Relaxed structures from a DFT study of these cases:
- perovskite CaTiO3 with 6 Hf for Ti in 8 formula units; one quasi-random cell, stress-free
- perovskite CaHfO3; stress-free

They can include metastable forms, forms that only their symmetry keeps from distorting, and reference structures, such as a clean host or a free molecule. Many lattices were held, and may come from another functional. Learned potentials proposed many of the starting structures, and made any amorphous part.

A crystal, started in the perovskite structure (Ca4Hf3TiO12), loosely relaxed in PBEsol with the lattice free:
{"group": "P2_1", "cell": {"a": 7.864, "b": 7.898, "c": 7.867, "beta": 91.78}, "sites": [["Ca", "2a", 0.2114, 0.0028, 0.2575], ["Ca", "2a", 0.2249, 0.0099, 0.7865], ["Ca", "2a", 0.2646, 0.5015, 0.721], ["Ca", "2a", 0.2757, 0.5087, 0.2262], ["Hf", "2a", 0.0001, 0.7528, 0.5016], ["Hf", "2a", 0.4987, 0.7548, 0.9992], ["Hf", "2a", 0.4999, 0.2556, 0.4985], ["O", "2a", 0.0298, 0.4932, 0.0553], ["O", "2a", 0.0439, 0.7008, 0.7596], ["O", "2a", 0.0465, 0.2941, 0.7589], ["O", "2a", 0.0744, 0.0026, 0.5282], ["O", "2a", 0.2418, 0.7966, 0.0479], ["O", "2a", 0.2434, 0.2035, 0.0452], ["O", "2a", 0.2477, 0.318, 0.4519], ["O", "2a", 0.2484, 0.6922, 0.4537], ["O", "2a", 0.4334, 0.5042, 0.9625], ["O", "2a", 0.4489, 0.8179, 0.7497], ["O", "2a", 0.4494, 0.1977, 0.7489], ["O", "2a", 0.4627, 0.0058, 0.4205], ["Ti", "2a", 0.0042, 0.2676, 0.0044]]}

A crystal, started in the perovskite structure (8 Ca, 6 Hf, 24 O and 2 Ti atoms), relaxed in PBEsol with the lattice free:
40
Lattice="7.8633 0.0159 -0.1256 0.0159 7.8465 -0.0222 -0.1256 -0.0222 7.9179" pbc="T T T"
O 2.39 1.49 -0.013
Ca 7.584 4.013 0.032
O 2.332 6.351 -0.037
Ca 3.83 3.948 0.226
O 7.824 1.514 1.447
O 1.69 3.922 1.353
O 7.776 6.275 1.475
O 5.39 7.773 1.648
Hf 5.865 1.944 1.889
Hf 1.945 5.881 1.939
Hf 1.935 1.953 1.966
Ti 5.903 5.889 1.994
O 6.352 3.983 2.076
O 3.976 5.48 2.235
O 3.911 2.412 2.343
O 2.204 7.832 2.552
Ca 0.071 7.795 3.699
O 6.197 6.207 3.78
Ca 4.188 7.756 3.759
O 6.261 1.554 3.872
O 1.465 2.425 3.937
O 1.546 5.416 3.915
Ca 3.667 3.963 4.065
Ca 7.585 3.997 4.078
O 3.833 1.501 5.434
O 5.567 3.967 5.36
O 3.907 6.232 5.492
O 1.307 7.822 5.624
Hf 5.801 1.943 5.848
Hf 1.87 1.947 5.919
Hf 1.879 5.864 5.902
Ti 5.777 5.828 5.972
O 7.708 5.485 6.143
O 2.453 3.91 6.199
O 7.762 2.384 6.284
O 6.048 7.753 6.273
Ca 4.017 7.78 7.617
Ca 0.086 7.789 7.736
O 5.327 2.303 7.822
O 5.433 5.496 7.752

A crystal, started in the perovskite structure (8 Ca, 6 Hf, 24 O and 2 Ti atoms), relaxed in r2SCAN+rVV10 with the lattice free:
40
Lattice="7.8703 0.0147 -0.1214 0.0148 7.8527 -0.02 -0.1214 -0.02 7.9201" pbc="T T T"
O 2.393 1.496 -0.011
Ca 7.593 4.011 0.037
O 2.333 6.345 -0.033
Ca 3.833 3.953 0.224
O 7.831 1.525 1.45
O 1.694 3.924 1.366
O 7.783 6.273 1.484
O 5.404 7.78 1.656
Hf 5.871 1.947 1.893
Hf 1.946 5.885 1.943
Hf 1.937 1.954 1.966
Ti 5.906 5.894 1.997
O 6.35 3.986 2.081
O 3.979 5.49 2.241
O 3.916 2.4 2.348
O 2.202 7.837 2.546
Ca 0.07 7.802 3.709
O 6.202 6.207 3.79
Ca 4.186 7.768 3.763
O 6.271 1.57 3.877
O 1.47 2.418 3.939
O 1.55 5.426 3.919
Ca 3.674 3.961 4.069
Ca 7.595 3.993 4.082
O 3.84 1.516 5.438
O 5.574 3.971 5.376
O 3.911 6.236 5.499
O 1.322 7.829 5.63
Hf 1.875 1.949 5.923
Hf 5.809 1.946 5.853
Hf 1.883 5.869 5.906
Ti 5.785 5.835 5.971
O 2.447 3.914 6.203
O 7.719 5.496 6.153
O 7.773 2.379 6.287
O 6.057 7.762 6.268
Ca 4.024 7.785 7.626
Ca 0.084 7.795 7.742
O 5.338 2.301 7.828
O 5.44 5.513 7.758

A crystal, started in the perovskite structure (8 Ca, 6 Hf, 24 O and 2 Ti atoms), relaxed in LDA with the lattice free:
40
Lattice="7.7925 0.0157 -0.1344 0.0157 7.7708 -0.0213 -0.1346 -0.0213 7.8369" pbc="T T T"
O 2.375 1.458 -0.015
Ca 7.5 3.977 0.026
O 2.32 6.305 -0.038
Ca 3.794 3.916 0.231
O 1.668 3.884 1.316
O 7.751 1.482 1.416
O 7.701 6.226 1.447
O 5.325 7.695 1.623
Hf 1.916 1.934 1.943
Hf 5.809 1.925 1.862
Hf 1.925 5.825 1.917
Ti 5.843 5.83 1.953
O 6.305 3.945 2.051
O 3.938 5.417 2.217
O 3.875 2.405 2.321
O 2.186 7.757 2.546
Ca 0.064 7.711 3.645
O 6.139 6.148 3.747
Ca 4.16 7.676 3.71
O 6.209 1.526 3.826
O 1.442 2.422 3.893
O 1.517 5.351 3.872
Ca 3.614 3.925 4.025
Ca 7.503 3.961 4.036
O 5.504 3.931 5.289
O 3.79 1.471 5.366
O 3.865 6.182 5.427
O 1.266 7.747 5.56
Hf 5.742 1.926 5.78
Hf 1.855 5.808 5.839
Hf 1.845 1.929 5.855
Ti 5.721 5.776 5.891
O 2.444 3.873 6.138
O 7.63 5.425 6.08
O 7.686 2.376 6.218
O 5.992 7.678 6.212
Ca 3.981 7.704 7.519
O 5.258 2.293 7.734
O 5.371 5.444 7.678
Ca 0.089 7.713 7.65
